Relaxed point defects in Y3ScO6 (R-3)

Each is one defect in a periodic cell, named by the atoms that it adds and removes. Nearby atoms may have rearranged, and its site needn't be the most stable one. Unless it was free, the lattice is the bulk crystal's, which may come from another functional.

One O vacancy (O47Sc8Y24, charge +1, atomic moments summing to 0.5 μB), loosely relaxed in r2SCAN:
79
Lattice="0 0 -10.9561 -9.4436 5.4522 -3.652 9.4436 5.4522 -3.652" pbc="T T T"
O 0.619 9.379 -16.949
Y -1.45 9.06 -16.002
O 2.874 8.402 -15.37
O -5.468 4.443 -13.84
O 3.993 4.45 -13.838
O -1.1 9.417 -13.824
O 0.608 3.935 -13.3
O -1.632 5.674 -13.314
O 7.828 5.684 -13.293
O 1.004 6.736 -13.293
Y -3.864 5.999 -13.22
Y 5.597 5.989 -13.198
Y 2.413 8.491 -13.218
Sc -4.733 2.737 -12.763
Sc 0.049 10.8 -12.707
Y -1.464 3.615 -12.362
Y -0.885 7.603 -12.351
Y -7.129 5.119 -12.348
Y 2.327 5.109 -12.349
O -5.735 6.884 -12.263
O 3.718 6.883 -12.263
O -3.096 7.955 -12.281
O 2.861 2.943 -11.731
O -3.607 4.229 -11.72
O 5.849 4.215 -11.715
O 0.734 9.174 -11.707
O -1.117 3.952 -10.198
O -7.61 5.212 -10.178
O 1.842 5.212 -10.176
O -0.725 7.145 -10.19
O 1.009 1.293 -9.661
Y 2.408 3.054 -9.568
Y -3.281 4.587 -9.558
Y 6.188 4.587 -9.564
O -4.11 6.667 -9.633
O 5.345 6.675 -9.617
O 3.097 8.398 -9.63
Y 0.876 8.697 -9.539
Sc -0.003 5.457 -9.12
Y -0.874 2.21 -8.808
Y -6.172 6.337 -8.715
Y 3.273 6.324 -8.695
Y -2.397 7.846 -8.702
O -3.077 2.502 -8.606
O -5.336 4.245 -8.628
O 4.116 4.245 -8.635
O -1.007 9.612 -8.643
O 0.694 3.685 -8.055
O -1.854 5.676 -8.077
O 7.634 5.754 -8.112
O 1.116 6.923 -8.062
Sc -4.721 2.732 -7.297
Sc 4.73 2.736 -7.309
Sc 0.008 10.885 -7.319
O -5.864 6.702 -6.558
O 3.612 6.697 -6.534
O -2.87 7.96 -6.539
O 3.117 2.97 -5.976
O -3.73 4.032 -5.967
O 5.744 4.035 -6.001
Y 0.932 3.323 -5.901
Y -2.329 5.795 -5.92
Y 7.124 5.794 -5.908
Y 1.459 7.3 -5.905
Y -5.615 4.922 -5.053
Y -2.46 2.441 -4.979
O -0.996 4.122 -5.016
Y 3.877 4.924 -5.045
O -7.837 5.227 -5.004
O 1.633 5.222 -4.976
O -0.616 6.965 -4.979
O 1.067 1.516 -4.479
O -4.005 6.471 -4.43
O 5.471 6.471 -4.411
Sc -0.002 5.453 -3.657
O -2.887 2.517 -2.873
Y 1.439 1.855 -2.275
Sc 4.718 2.73 -1.832
O -0.625 1.53 -1.306

One Y vacancy (O48Sc8Y23, charge -3), relaxed in r2SCAN:
79
Lattice="0 0 -10.9561 -9.4436 5.4522 -3.652 9.4436 5.4522 -3.652" pbc="T T T"
O 0.61 9.385 -16.918
Y -1.468 9.059 -16.013
O 2.863 8.383 -15.379
O -5.462 4.438 -13.844
O 4.007 4.443 -13.845
O -1.124 9.389 -13.826
O 7.683 5.409 -13.542
O 0.62 3.936 -13.309
O -1.642 5.682 -13.335
O 0.993 6.743 -13.314
Y -3.861 5.987 -13.186
Y 5.666 6.05 -13.207
Y 2.389 8.521 -13.209
Sc 4.723 2.742 -12.767
Y -1.446 3.618 -12.366
Y -7.128 5.131 -12.355
Y 2.331 5.12 -12.366
O 3.662 6.888 -12.264
Y -0.863 7.617 -12.333
O -3.093 7.935 -12.258
O -5.715 6.881 -12.234
O 2.888 2.981 -11.724
O -3.629 4.195 -11.725
O 5.832 4.213 -11.695
O 0.751 9.153 -11.732
Sc 4.723 8.171 -10.983
Sc -0.032 0.084 -10.883
Sc -4.724 8.165 -10.935
O -1.101 4.282 -10.375
O -7.593 5.235 -10.185
O 1.869 5.265 -10.233
O -0.737 7.224 -10.174
O 1.207 1.219 -9.788
O -4.076 6.642 -9.624
O 5.325 6.638 -9.635
O 3.109 8.396 -9.601
Y 0.871 8.741 -9.555
Y 2.321 3.052 -9.531
Y -3.159 4.508 -9.534
Y 6.178 4.563 -9.542
Sc 0.005 5.42 -9.125
O -3.231 2.515 -8.679
Y -6.165 6.324 -8.687
Y 3.237 6.305 -8.712
Y -2.369 7.846 -8.693
O -0.99 9.619 -8.68
O 4.123 4.224 -8.624
O -5.379 4.258 -8.59
O 1.123 7.007 -8.072
O 0.965 3.974 -8.017
O 7.56 5.617 -8.016
O -1.826 5.69 -8.037
O -5.808 6.692 -6.52
O 3.588 6.672 -6.546
O -2.889 7.918 -6.526
O -0.718 1.679 -6.344
O 3.095 2.939 -5.971
Y 0.813 3.227 -6.01
O -3.721 4.018 -5.979
O 5.713 4.01 -5.948
Y -2.343 5.776 -5.9
Y 7.114 5.78 -5.858
Y 1.444 7.302 -5.921
Sc -0.014 0.026 -5.469
Sc 4.72 8.171 -5.483
Y -2.385 2.355 -5.082
Y -5.608 4.9 -5.05
O -1.018 4.161 -4.982
Y 3.825 4.902 -5.041
O -7.82 5.224 -5.015
O 1.614 5.219 -4.976
O -0.617 6.959 -5.001
O 1.173 1.445 -4.366
O -4 6.464 -4.389
O 5.411 6.479 -4.428
Sc 0.002 5.439 -3.679
O -2.897 2.491 -2.902
Y 1.468 1.84 -2.228
O -0.615 1.538 -1.358

One Y vacancy (O48Sc8Y23, charge -2, atomic moments summing to 0.8 μB), loosely relaxed in r2SCAN:
79
Lattice="0 0 -10.9561 -9.4436 5.4522 -3.652 9.4436 5.4522 -3.652" pbc="T T T"
O 0.606 9.387 -16.918
Y -1.464 9.056 -16.012
O 2.865 8.383 -15.379
O -5.463 4.438 -13.838
O 4.001 4.441 -13.847
O -1.123 9.392 -13.825
O 7.682 5.426 -13.53
O 0.623 3.938 -13.307
O -1.638 5.681 -13.328
O 1.004 6.742 -13.306
Y -3.86 5.988 -13.192
Y 5.648 5.997 -13.225
Y 2.396 8.513 -13.219
Sc 4.72 2.732 -12.77
Sc -0.004 10.896 -12.766
Y -1.447 3.611 -12.375
Y -7.13 5.131 -12.355
Y 2.333 5.116 -12.364
O 3.698 6.894 -12.268
Y -0.867 7.612 -12.335
O -3.094 7.937 -12.259
O -5.714 6.882 -12.236
O 2.882 2.975 -11.731
O -3.622 4.199 -11.723
O 5.829 4.206 -11.696
O 0.754 9.155 -11.732
Sc -0.026 0.087 -10.882
Sc -4.725 8.171 -10.941
Sc 4.698 8.175 -10.939
O -1.103 4.271 -10.36
O -7.586 5.223 -10.176
O 1.869 5.264 -10.228
O -0.74 7.217 -10.173
O 1.202 1.222 -9.783
Y -3.164 4.559 -9.552
O -4.082 6.648 -9.623
O 5.33 6.644 -9.637
O 3.108 8.396 -9.608
Y 2.328 3.045 -9.545
Y 6.176 4.56 -9.542
Y 0.863 8.744 -9.549
Sc 0.006 5.438 -9.121
O -3.217 2.511 -8.684
Y -6.165 6.32 -8.696
Y 3.239 6.299 -8.701
Y -2.374 7.859 -8.687
O -0.993 9.62 -8.67
O -5.336 4.237 -8.611
O 4.118 4.227 -8.625
O 1.127 7.004 -8.075
O 0.948 3.966 -8.019
O 7.571 5.634 -8.028
O -1.829 5.695 -8.039
O -5.822 6.687 -6.531
O 3.59 6.676 -6.544
O -2.89 7.921 -6.523
O -0.713 1.686 -6.362
O 3.094 2.932 -5.968
Y 0.831 3.248 -5.998
O -3.725 4.017 -5.98
O 5.713 4.013 -5.954
Y -2.339 5.778 -5.897
Y 7.116 5.778 -5.861
Y 1.444 7.307 -5.921
Sc 4.716 8.17 -5.479
Y -2.397 2.37 -5.059
O -1.016 4.157 -4.977
Y -5.615 4.91 -5.037
Y 3.827 4.903 -5.049
O -7.824 5.223 -5.015
O 1.614 5.22 -4.981
O -0.618 6.958 -4.996
O 1.145 1.452 -4.387
O -4.006 6.461 -4.396
O 5.411 6.474 -4.428
Sc 0.005 5.443 -3.676
O -2.896 2.493 -2.896
Y 1.459 1.84 -2.231
O -0.616 1.538 -1.357

One Sc vacancy (O48Sc7Y24, charge -3), loosely relaxed in r2SCAN:
79
Lattice="0 0 -10.9561 -9.4436 5.4522 -3.652 9.4436 5.4522 -3.652" pbc="T T T"
O 0.622 9.378 -16.956
Y -1.459 9.033 -16.026
O 2.872 8.378 -15.424
O -5.415 4.445 -13.852
O 3.961 4.436 -13.857
O -1.256 9.142 -13.932
O 1.04 6.751 -13.379
O -1.6 5.702 -13.261
O 7.81 5.681 -13.304
O 0.608 3.977 -13.214
Y -3.813 6.02 -13.203
Y 5.582 5.998 -13.207
Y 2.371 8.614 -13.204
Sc -4.722 2.729 -12.783
Sc 4.722 2.729 -12.782
Y -1.459 3.62 -12.356
Y -7.091 5.13 -12.377
Y 2.325 5.164 -12.361
O -5.697 6.917 -12.352
Y -0.793 7.706 -12.352
O 3.71 6.917 -12.304
O -3.077 7.928 -12.189
O 5.815 4.233 -11.772
O 2.889 2.987 -11.714
O -3.624 4.24 -11.707
O 0.899 8.945 -11.634
Sc 0.001 0.003 -10.956
O -7.287 5.25 -10.283
O -1.139 3.996 -10.199
O 1.858 5.26 -10.205
O -0.758 7.153 -10.136
O 1.011 1.306 -9.651
O 5.325 6.632 -9.725
Y 2.401 3.076 -9.558
Y 6.27 4.546 -9.554
O -4.134 6.671 -9.61
O 3.14 8.393 -9.559
Y -3.303 4.598 -9.55
Y 0.895 8.706 -9.547
Sc 0.001 5.455 -9.13
Y -0.894 2.204 -8.719
O -3.14 2.516 -8.7
O 4.133 4.237 -8.651
Y 3.305 6.311 -8.711
Y -6.272 6.362 -8.703
Y -2.402 7.834 -8.705
O -1.01 9.603 -8.607
O -5.324 4.277 -8.538
O 0.757 3.756 -8.122
O -1.857 5.651 -8.054
O 1.14 6.915 -8.062
O 7.289 5.658 -7.979
Sc -4.723 2.728 -7.305
Sc 4.723 2.729 -7.305
O -0.9 1.968 -6.627
O 3.624 6.67 -6.553
O -5.814 6.678 -6.487
O -2.889 7.922 -6.547
O 3.078 2.979 -6.073
O -3.709 3.992 -5.957
Y 0.796 3.205 -5.907
O 5.696 3.992 -5.907
Y -2.327 5.746 -5.898
Y 7.091 5.779 -5.887
Y 1.461 7.29 -5.904
Y -2.374 2.293 -5.052
Y -5.582 4.912 -5.053
Y 3.812 4.889 -5.059
O -7.81 5.226 -4.955
O 1.601 5.208 -4.999
O -0.608 6.931 -5.048
O -1.04 4.157 -4.883
O -3.96 6.475 -4.404
O 5.414 6.465 -4.409
O 1.255 1.767 -4.329
Sc 0 5.454 -3.652
O -2.871 2.533 -2.833
Y 1.458 1.874 -2.233
O -0.623 1.531 -1.304

One Sc vacancy (O48Sc7Y24, charge -2, atomic moments summing to 0.8 μB), relaxed in r2SCAN:
79
Lattice="0 0 -10.9561 -9.4436 5.4522 -3.652 9.4436 5.4522 -3.652" pbc="T T T"
O 0.621 9.38 -16.954
Y -1.46 9.035 -16.032
O 2.871 8.383 -15.419
Sc 0 5.455 -14.608
O 3.967 4.435 -13.853
O -1.252 9.161 -13.916
O -5.422 4.445 -13.85
O 1.032 6.75 -13.359
O -1.605 5.697 -13.268
O 7.81 5.681 -13.303
O 0.608 3.97 -13.224
Y -3.818 6.015 -13.205
Y 5.58 6 -13.207
Y 2.384 8.587 -13.214
Sc -4.722 2.729 -12.782
Sc 4.722 2.728 -12.782
Y -1.46 3.62 -12.357
Y -7.091 5.127 -12.384
Y 2.328 5.151 -12.359
Y -0.816 7.681 -12.35
O -5.703 6.911 -12.342
O 3.708 6.912 -12.296
O -3.084 7.934 -12.204
O 5.821 4.232 -11.77
O 2.886 2.98 -11.713
O -3.621 4.235 -11.712
O 0.887 8.95 -11.648
Sc 0 0.002 -10.956
O -7.3 5.245 -10.265
O -1.136 3.99 -10.198
O 1.856 5.255 -10.201
O -0.75 7.159 -10.144
O 5.328 6.639 -9.708
O 1.012 1.303 -9.649
Y 2.402 3.076 -9.555
Y 6.242 4.545 -9.567
Y -3.296 4.595 -9.555
O -4.13 6.669 -9.616
O 3.133 8.396 -9.571
Y 0.893 8.706 -9.531
Sc 0.001 5.455 -9.13
Y -0.893 2.203 -8.73
O -3.133 2.514 -8.689
Y 3.296 6.315 -8.706
Y -6.242 6.365 -8.694
Y -2.402 7.832 -8.706
O 4.129 4.24 -8.644
O -5.328 4.27 -8.554
O -1.012 9.606 -8.61
O 0.751 3.75 -8.116
O -1.855 5.654 -8.06
O 1.136 6.919 -8.062
O 7.3 5.665 -7.996
Sc -4.722 2.729 -7.305
Sc 4.721 2.728 -7.304
O -0.887 1.959 -6.613
O -5.82 6.678 -6.491
O 3.62 6.674 -6.549
O -2.885 7.929 -6.547
O 3.084 2.976 -6.057
O -3.708 3.998 -5.965
Y 0.816 3.227 -5.91
O 5.702 3.997 -5.918
Y -2.327 5.758 -5.902
Y 7.091 5.782 -5.876
Y 1.459 7.29 -5.904
Y -5.58 4.91 -5.054
Y 3.818 4.895 -5.055
Y -2.385 2.323 -5.047
O -7.81 5.228 -4.956
O 1.604 5.212 -4.992
O -0.608 6.939 -5.036
O -1.032 4.16 -4.901
O -3.966 6.474 -4.407
O 5.421 6.465 -4.411
O 1.254 1.75 -4.343
O -2.871 2.526 -2.841
Y 1.46 1.875 -2.228
O -0.621 1.529 -1.305

One interstitial O atom (O49Sc8Y24, charge -1, atomic moments summing to 0.9 μB), loosely relaxed in r2SCAN:
81
Lattice="0 0 -10.9561 -9.4436 5.4522 -3.652 9.4436 5.4522 -3.652" pbc="T T T"
O 0.622 9.38 -17.097
Sc -4.678 8.202 -16.425
Y -1.385 9.182 -15.947
O 2.803 8.432 -15.37
Sc 0.003 5.471 -14.598
O 4.001 4.45 -13.855
O -5.494 4.459 -13.834
O -1.213 9.29 -13.716
O 7.739 5.677 -13.583
O 0.623 3.949 -13.283
O -1.649 5.656 -13.296
Y 5.594 6.008 -13.252
O 1.015 6.734 -13.27
Y -3.896 5.981 -13.177
Y 2.43 8.501 -13.175
Sc 0.02 10.853 -12.89
Sc -4.769 2.761 -12.777
Y -1.462 3.592 -12.362
Y 2.342 5.119 -12.355
Y -7.261 5.17 -12.284
O 3.732 6.881 -12.253
Y -0.895 7.585 -12.328
O -5.79 6.882 -12.236
O -3.14 7.906 -12.226
O 2.926 2.994 -11.742
O -3.618 4.208 -11.697
O 5.886 4.278 -11.716
O 0.735 9.149 -11.748
Sc -4.746 8.161 -10.928
O -1.109 3.956 -10.209
O 1.855 5.229 -10.193
O -0.732 7.114 -10.175
O -7.443 5.195 -10.057
O 1.052 1.365 -9.935
Y 2.408 3.066 -9.598
O -4.083 6.649 -9.614
O 5.343 6.656 -9.594
O 3.117 8.389 -9.631
Y 0.883 8.69 -9.598
Y -3.23 4.553 -9.529
Y 6.165 4.555 -9.513
Sc -0.001 5.41 -9.12
O -0.999 9.601 -8.758
Y -0.821 2.062 -8.727
Y -6.135 6.324 -8.656
Y 3.263 6.327 -8.695
Y -2.378 7.846 -8.69
O -3.054 2.462 -8.601
O -5.275 4.227 -8.573
O 4.101 4.242 -8.596
O 0.751 3.666 -8.083
O 7.587 5.681 -8.079
O 1.118 6.909 -8.074
O -1.83 5.669 -8.036
O -0.036 0.09 -7.94
Sc -4.681 2.711 -7.279
O -0.757 1.777 -6.474
O -5.798 6.709 -6.51
O 3.58 6.705 -6.54
O -2.849 7.976 -6.53
O -3.705 4.035 -5.955
O 5.712 4.016 -5.967
O 3.101 2.951 -5.944
Y 0.879 3.27 -5.889
Y -2.319 5.83 -5.867
Y 7.09 5.793 -5.927
Y 1.439 7.314 -5.923
Y 3.838 4.922 -5.056
O -7.818 5.21 -5.105
Y -2.395 2.402 -5.019
O -1.002 4.183 -4.958
Y -5.601 4.914 -5.04
O 1.613 5.238 -4.979
O -0.605 7.029 -4.933
O 1.134 1.491 -4.431
O -3.994 6.484 -4.386
O 5.389 6.497 -4.443
O -2.919 2.524 -2.883
Y 1.474 1.863 -2.277
O -0.619 1.521 -1.458
Sc 0 0 -0.134

One interstitial Y atom (O48Sc8Y25, charge +2, atomic moments summing to 0.7 μB), loosely relaxed in r2SCAN:
81
Lattice="0 0 -10.9561 -9.4436 5.4522 -3.652 9.4436 5.4522 -3.652" pbc="T T T"
O 0.597 9.43 -16.629
Y -1.677 8.801 -16.184
O 2.985 8.402 -15.419
O 3.963 4.427 -13.856
O -1.139 9.355 -13.927
O 1.026 6.75 -13.379
O 0.604 3.912 -13.32
O -1.575 5.704 -13.329
Y -3.753 6.035 -13.318
Y 2.437 8.498 -13.266
Y 5.578 5.974 -13.188
O 7.868 5.672 -12.978
Y -6.783 5.051 -12.531
Y -1.454 3.636 -12.411
Y 2.303 5.113 -12.379
O -5.643 6.903 -12.4
Y -0.832 7.613 -12.371
O 3.714 6.877 -12.32
O -3.053 7.96 -12.301
O -0.632 1.557 -11.994
O 5.785 4.12 -11.767
O -3.611 4.249 -11.811
O 2.808 2.925 -11.704
O 0.821 9.104 -11.712
Sc 4.7 8.189 -11.01
Sc 0.001 0 -10.824
O -1.135 4.138 -10.299
O -7.531 5.242 -10.274
O 1.853 5.261 -10.205
O -0.711 7.271 -10.184
Y -3.348 4.637 -9.667
O 5.333 6.642 -9.727
O -4.151 6.689 -9.676
O 3.087 8.426 -9.669
Y 6.141 4.547 -9.614
Y 2.384 3.089 -9.536
Y 0.876 8.787 -9.495
O 0.979 1.254 -9.325
Sc 0.023 5.565 -9.168
Y -0.981 2.503 -8.88
Y -2.42 7.827 -8.76
O -3.154 2.566 -8.748
O -5.365 4.28 -8.651
O 4.098 4.251 -8.667
Y -6.176 6.377 -8.719
Y 3.278 6.355 -8.726
O -1.031 9.578 -8.343
O -1.873 5.653 -8.159
O 0.676 3.836 -8.116
O 7.477 5.642 -8.059
O 1.13 7.011 -8.052
Y 0 0.001 -7.606
Sc 4.741 2.741 -7.358
O -0.772 1.763 -6.623
O 3.631 6.671 -6.552
O -3.015 7.852 -6.649
O -5.94 6.653 -6.531
O 3.086 2.966 -6.074
Y 0.868 3.315 -5.962
O -3.715 3.965 -6.025
O 5.755 4.02 -6.017
Y -2.34 5.687 -6.015
Y 1.483 7.297 -5.884
Y 7.172 5.754 -5.843
Sc 4.809 8.104 -5.516
Y -2.433 2.366 -5.068
Y -5.567 4.893 -5.108
Y 3.865 4.889 -5.074
O -0.643 6.889 -5.097
O -1.023 4.117 -4.998
O 1.633 5.231 -5.015
Sc 0.002 0 -4.755
O -7.779 5.222 -4.692
O -3.958 6.455 -4.507
O 1.149 1.61 -4.407
O 5.508 6.421 -4.4
Sc 0.003 5.428 -3.706
O -5.292 4.368 -2.995
O -2.79 2.434 -2.88
Y 1.397 1.818 -2.191
Sc 4.614 2.689 -1.864

One interstitial Sc atom (O48Sc9Y24, charge +2, atomic moments summing to 0.6 μB), loosely relaxed in r2SCAN:
81
Lattice="0 0 -10.9561 -9.4436 5.4522 -3.652 9.4436 5.4522 -3.652" pbc="T T T"
O 0.584 9.451 -16.564
Y -1.659 8.818 -16.142
O 2.984 8.401 -15.415
O 3.968 4.425 -13.854
O -1.059 9.482 -13.946
O 1.018 6.731 -13.381
O 0.601 3.893 -13.327
O -1.577 5.694 -13.331
Y -3.758 6.032 -13.313
Y 2.408 8.489 -13.276
Y 5.581 5.978 -13.184
O 7.893 5.673 -12.912
Y -6.806 5.058 -12.489
Y -1.45 3.629 -12.392
Y 2.303 5.1 -12.378
O -5.642 6.903 -12.378
Y -0.829 7.617 -12.376
O 3.707 6.876 -12.324
O -3.04 7.981 -12.34
O -0.629 1.554 -11.972
O 5.785 4.121 -11.762
O -3.605 4.247 -11.805
O 2.797 2.91 -11.706
O 0.808 9.098 -11.736
Sc 4.682 8.199 -11.014
Sc 0.001 0 -10.799
O -1.133 4.125 -10.279
O -7.681 5.246 -10.294
O 1.849 5.257 -10.203
O -0.72 7.272 -10.194
Y -3.343 4.634 -9.662
O -4.141 6.692 -9.679
O 5.32 6.658 -9.729
O 3.072 8.437 -9.675
Y 6.148 4.577 -9.623
Y 2.387 3.084 -9.533
Y 0.858 8.815 -9.519
O 0.968 1.232 -9.259
Sc 0.019 5.566 -9.166
Y -0.976 2.48 -8.838
O -3.155 2.567 -8.726
O -5.389 4.281 -8.689
O 4.102 4.257 -8.672
Y -6.181 6.378 -8.724
Y 3.267 6.36 -8.725
Y -2.416 7.834 -8.741
O -1.029 9.582 -8.321
O -1.874 5.66 -8.153
O 0.678 3.835 -8.111
O 7.478 5.656 -8.083
O 1.123 7.029 -8.054
Sc 0 0.001 -7.672
Sc 4.76 2.752 -7.361
O -0.701 1.629 -6.642
O 3.629 6.675 -6.55
O -3.004 7.86 -6.628
O -5.936 6.645 -6.543
O 3.106 2.97 -6.076
Y 0.889 3.294 -5.972
O -3.723 3.972 -6.027
O 5.772 4.028 -6.023
Y -2.34 5.693 -6.01
Y 7.206 5.756 -5.866
Y 1.478 7.297 -5.88
Sc 4.812 8.107 -5.514
Y -2.431 2.362 -5.073
Y -5.575 4.894 -5.089
Y 3.875 4.896 -5.073
O -0.644 6.888 -5.075
O -1.012 4.096 -5.037
O 1.636 5.225 -5.019
Sc 0.001 0 -4.911
O -7.783 5.221 -4.67
O -3.963 6.451 -4.501
O 1.161 1.602 -4.432
O 5.526 6.42 -4.402
Sc 0.003 5.407 -3.709
O -5.303 4.374 -2.975
O -2.785 2.441 -2.891
Y 1.382 1.788 -2.215
Sc 4.615 2.685 -1.861

O in place of one Y atom (O49Sc8Y23, charge +1, atomic moments summing to 1.7 μB), loosely relaxed in r2SCAN:
80
Lattice="0 0 -10.9561 -9.4436 5.4522 -3.652 9.4436 5.4522 -3.652" pbc="T T T"
O 0.618 9.39 -16.936
Sc 4.711 8.18 -16.396
Y -1.441 9.032 -16.001
O 2.867 8.382 -15.365
O 4.02 4.433 -13.858
O -5.459 4.435 -13.826
O -1.091 9.42 -13.818
O 7.713 5.483 -13.449
O 0.642 3.939 -13.315
O -1.62 5.675 -13.331
O 1.041 6.733 -13.301
Y 5.613 5.904 -13.239
Y -3.85 5.986 -13.205
Y 2.458 8.474 -13.227
Sc 0.07 10.743 -12.695
Y 2.355 5.105 -12.364
Y -1.432 3.614 -12.341
Y -7.113 5.108 -12.346
O -5.714 6.88 -12.26
O 3.815 6.897 -12.279
Y -0.865 7.583 -12.347
O -3.074 7.949 -12.279
O 2.865 2.94 -11.767
O -3.609 4.219 -11.701
O 5.835 4.192 -11.694
O 0.775 9.164 -11.695
Sc -4.707 8.181 -10.975
Sc -0.045 0.093 -10.901
Sc 4.654 8.188 -10.85
O -1.11 4.217 -10.314
O -7.578 5.189 -10.16
O 1.883 5.257 -10.222
O -0.723 7.227 -10.177
O 1.133 1.273 -9.7
Y 2.4 3.05 -9.6
Y -3.174 4.636 -9.567
Y 6.188 4.575 -9.553
O -4.074 6.66 -9.642
O 5.323 6.672 -9.599
O 3.094 8.416 -9.616
Y 0.86 8.739 -9.493
Sc -0.013 5.469 -9.182
O -5.216 4.189 -8.653
Y -6.136 6.317 -8.735
Y 3.249 6.299 -8.68
Y -2.387 7.886 -8.684
O 4.121 4.242 -8.63
O -1.003 9.645 -8.648
O -2.828 2.42 -8.415
O -1.464 2.061 -8.216
O 0.886 3.85 -8.081
O -1.825 5.714 -8.06
O 7.651 5.773 -8.128
O 1.126 6.949 -8.065
O -1.151 1.871 -6.913
O -5.863 6.678 -6.58
O 3.605 6.687 -6.529
O -2.88 7.937 -6.528
O 3.118 2.938 -5.974
O -3.746 4.037 -5.96
O 5.741 4.039 -6.007
Y 0.918 3.313 -5.939
Y -2.324 5.793 -5.916
Y 7.128 5.802 -5.899
Y 1.451 7.31 -5.909
Sc -4.721 8.157 -5.48
Y 3.867 4.913 -5.067
O -0.992 4.096 -5.012
Y -5.626 4.951 -5.01
O 1.624 5.192 -5.012
O -7.832 5.26 -4.963
O -0.605 6.941 -4.988
Y -2.506 2.456 -4.935
O 1.042 1.511 -4.539
O -4.009 6.462 -4.416
O 5.449 6.464 -4.416
Sc 0.01 5.435 -3.663
O -2.907 2.519 -2.842
Y 1.436 1.853 -2.306
O -0.608 1.538 -1.377

O in place of one Y atom (O49Sc8Y23, charge -1), loosely relaxed in r2SCAN:
80
Lattice="0 0 -10.9561 -9.4436 5.4522 -3.652 9.4436 5.4522 -3.652" pbc="T T T"
O 0.619 9.376 -16.935
Sc 4.718 8.171 -16.41
Y -1.445 9.044 -16.013
O 2.871 8.372 -15.377
O 4.039 4.439 -13.856
O -5.455 4.431 -13.839
O -1.103 9.388 -13.816
O 7.704 5.411 -13.52
O 0.632 3.943 -13.307
O -1.63 5.668 -13.334
O 1.034 6.735 -13.31
Y 5.67 5.936 -13.231
Y -3.856 5.983 -13.195
Y 2.445 8.487 -13.237
Sc 0.04 10.785 -12.749
Y -7.119 5.122 -12.373
Y 2.361 5.11 -12.373
Y -1.437 3.615 -12.335
O 3.805 6.904 -12.3
Y -0.865 7.579 -12.339
O -3.078 7.946 -12.276
O -5.704 6.872 -12.231
O 2.871 2.959 -11.77
O -3.626 4.2 -11.69
O 5.837 4.2 -11.697
O 0.757 9.181 -11.742
Sc -4.71 8.176 -10.967
Sc -0.024 0.096 -10.888
Sc 4.673 8.167 -10.873
O -1.118 4.261 -10.335
O 1.877 5.27 -10.256
O -7.587 5.197 -10.184
O -0.729 7.221 -10.184
O 1.222 1.207 -9.792
Y 2.339 3.034 -9.567
Y 6.189 4.585 -9.553
O -4.066 6.64 -9.636
O 5.296 6.661 -9.57
O 3.103 8.397 -9.621
Y -3.157 4.593 -9.529
Y 0.859 8.733 -9.534
Sc 0.014 5.418 -9.128
Y -6.154 6.316 -8.738
Y 3.22 6.267 -8.679
Y -2.366 7.869 -8.693
O -0.993 9.63 -8.69
O -5.258 4.199 -8.643
O 4.135 4.216 -8.648
O -2.897 2.392 -8.369
O 7.637 5.73 -8.096
O 1.125 7.004 -8.072
O -1.434 2.469 -8.005
O 1.01 3.976 -8.03
O -1.826 5.71 -8.042
O -1.092 1.758 -6.753
O -5.851 6.689 -6.581
O 3.598 6.669 -6.529
O -2.884 7.923 -6.525
O 3.113 2.931 -5.969
Y 0.867 3.305 -6.024
O -3.751 4.035 -5.961
O 5.733 4.028 -5.989
Y -2.335 5.788 -5.905
Y 7.136 5.791 -5.881
Y 1.446 7.299 -5.921
Sc -4.727 8.171 -5.477
Y 3.851 4.902 -5.059
O -7.837 5.238 -5.054
Y -2.474 2.433 -4.985
O -1.006 4.129 -4.999
Y -5.641 4.938 -5.029
O 1.617 5.187 -4.998
O -0.61 6.942 -4.995
O 1.056 1.497 -4.523
O -4.021 6.464 -4.405
O 5.442 6.471 -4.418
Sc 0.01 5.427 -3.675
O -2.902 2.508 -2.86
Y 1.437 1.846 -2.3
O -0.609 1.543 -1.37

O in place of one Y atom (O49Sc8Y23, charge -3), loosely relaxed in r2SCAN:
80
Lattice="0 0 -10.9561 -9.4436 5.4522 -3.652 9.4436 5.4522 -3.652" pbc="T T T"
O 0.633 9.383 -16.886
Sc -4.705 8.16 -16.401
Y -1.44 9.034 -15.972
O 2.897 8.382 -15.364
O 4.011 4.403 -13.852
O -5.453 4.428 -13.836
O -1.09 9.38 -13.795
O 7.696 5.351 -13.519
O 0.64 3.934 -13.281
O -1.603 5.692 -13.338
O 1.048 6.737 -13.301
Y 5.649 5.917 -13.241
Y -3.828 6.004 -13.202
Y 2.457 8.508 -13.2
Sc -4.686 2.718 -12.749
Y -1.441 3.622 -12.318
Y -7.1 5.133 -12.347
Y 2.355 5.111 -12.344
Y -0.823 7.606 -12.315
O -5.689 6.888 -12.244
O 3.751 6.872 -12.248
O -3.06 7.934 -12.244
O -3.609 4.294 -11.786
O 2.9 2.969 -11.708
O 5.842 4.157 -11.654
O 0.807 9.143 -11.722
Sc -4.698 8.158 -10.934
Sc 4.715 8.17 -10.919
Sc -0.021 0.089 -10.844
O -1.053 4.409 -10.39
O -7.536 5.217 -10.163
O 1.91 5.279 -10.217
O -0.715 7.267 -10.148
O -3.24 2.509 -9.916
O 1.207 1.229 -9.741
O 5.354 6.641 -9.61
O -4.06 6.669 -9.601
O 3.137 8.397 -9.606
Y 2.341 3.052 -9.515
Y -3.12 4.622 -9.548
Y 6.21 4.559 -9.518
Y 0.891 8.763 -9.537
Sc 0.045 5.462 -9.098
Y -6.144 6.313 -8.667
Y 3.266 6.3 -8.684
Y -2.342 7.881 -8.664
O -0.963 9.635 -8.655
O -5.29 4.239 -8.578
O 4.147 4.228 -8.603
O -2.95 2.5 -8.433
O 1.159 7.035 -8.062
O 0.995 3.998 -8.003
O 7.6 5.614 -8
O -1.784 5.726 -8.012
O -5.796 6.674 -6.503
O 3.596 6.683 -6.539
O -2.873 7.914 -6.503
O -0.686 1.666 -6.325
O 3.107 2.908 -5.977
Y 0.832 3.22 -6.005
O -3.694 4 -5.959
O 5.743 3.994 -5.962
Y -2.309 5.763 -5.886
Y 1.473 7.305 -5.905
Y 7.133 5.781 -5.845
Sc 0.024 0.016 -5.451
Y 3.835 4.881 -5.07
Y -2.348 2.348 -5.05
O -0.988 4.15 -4.967
Y -5.588 4.896 -5.023
O -7.795 5.228 -4.978
O 1.634 5.209 -4.975
O -0.589 6.945 -4.99
O 5.395 6.386 -4.496
O -3.98 6.443 -4.406
O 1.198 1.433 -4.346
Sc 0.032 5.426 -3.661
O -2.87 2.486 -2.876
Y 1.476 1.836 -2.208
O -0.595 1.542 -1.324
